Relaxed structures: C2/m NiPS3(001) on P63/mmc MoSe2(0001)

1 cell of NiPS3(001) on 6 of MoSe2(0001), with [100] along [1-100]; the film is strained by −1.1% and −1.2% in the plane and +1.2% along its normal. The learned potential PET-MAD placed the film on the substrate, for up to three pairs of terminations. DFT then relaxed up to 6 Å on each side of the interface, with the rest of the substrate held and the rest of the film rigid, and the same atoms of each slab alone.

The strained slab of C2/m NiPS3(001) alone (16 Ni, 16 P and 48 S atoms), relaxed in r2SCAN+rVV10:
80
Lattice="0 5.733 0 -9.9299 0 0 0 0 35.84" pbc="T T F"
S -9.89 0.001 6.769
S -3.378 0.001 6.769
S -6.634 0.094 6.762
S -8.343 2.868 6.769
S -4.925 2.868 6.769
S -1.669 2.961 6.762
P -1.669 0.989 7.231
P -6.634 3.855 7.231
Ni -8.286 0.991 8.306
Ni -4.982 0.991 8.306
Ni -3.321 3.857 8.306
Ni -0.017 3.857 8.306
P -1.669 0.997 9.397
P -6.634 3.864 9.397
S -9.886 1.984 9.847
S -3.382 1.984 9.847
S -8.347 4.85 9.847
S -4.921 4.85 9.847
S -6.634 1.886 9.854
S -1.669 4.753 9.854
S -8.332 0.983 13.175
S -4.936 0.983 13.175
S -1.669 1.053 13.167
S -9.901 3.849 13.175
S -3.367 3.849 13.175
S -6.634 3.92 13.167
P -6.634 1.96 13.623
P -1.669 4.827 13.623
Ni -3.322 1.967 14.716
Ni -0.017 1.967 14.716
Ni -8.287 4.834 14.716
Ni -4.981 4.834 14.716
P -6.634 1.975 15.809
P -1.669 4.841 15.809
S -6.634 0.015 16.265
S -9.901 0.086 16.257
S -3.367 0.086 16.257
S -1.669 2.882 16.265
S -8.332 2.952 16.257
S -4.936 2.952 16.257
S -9.901 1.959 19.583
S -6.634 2.029 19.575
S -3.367 1.959 19.583
S -8.332 4.825 19.583
S -4.936 4.825 19.583
S -1.669 4.896 19.575
P -6.634 0.07 20.032
P -1.669 2.936 20.032
Ni -3.322 0.077 21.124
Ni -0.017 0.077 21.124
Ni -8.287 2.943 21.124
Ni -4.981 2.943 21.124
P -6.634 0.084 22.217
P -1.669 2.951 22.217
S -1.669 0.991 22.674
S -8.332 1.062 22.665
S -4.936 1.062 22.665
S -9.901 3.928 22.665
S -6.634 3.858 22.674
S -3.367 3.928 22.665
S -9.901 0.068 25.992
S -6.634 0.139 25.984
S -3.367 0.068 25.992
S -8.332 2.934 25.992
S -4.936 2.934 25.992
S -1.669 3.005 25.984
P -1.669 1.046 26.44
P -6.634 3.912 26.44
Ni -8.287 1.053 27.533
Ni -4.981 1.053 27.533
Ni -3.322 3.919 27.533
Ni -0.017 3.919 27.533
P -1.669 1.06 28.626
P -6.634 3.927 28.626
S -9.901 2.038 29.074
S -6.634 1.967 29.082
S -3.367 2.038 29.074
S -1.669 4.834 29.082
S -8.332 4.904 29.074
S -4.936 4.904 29.074
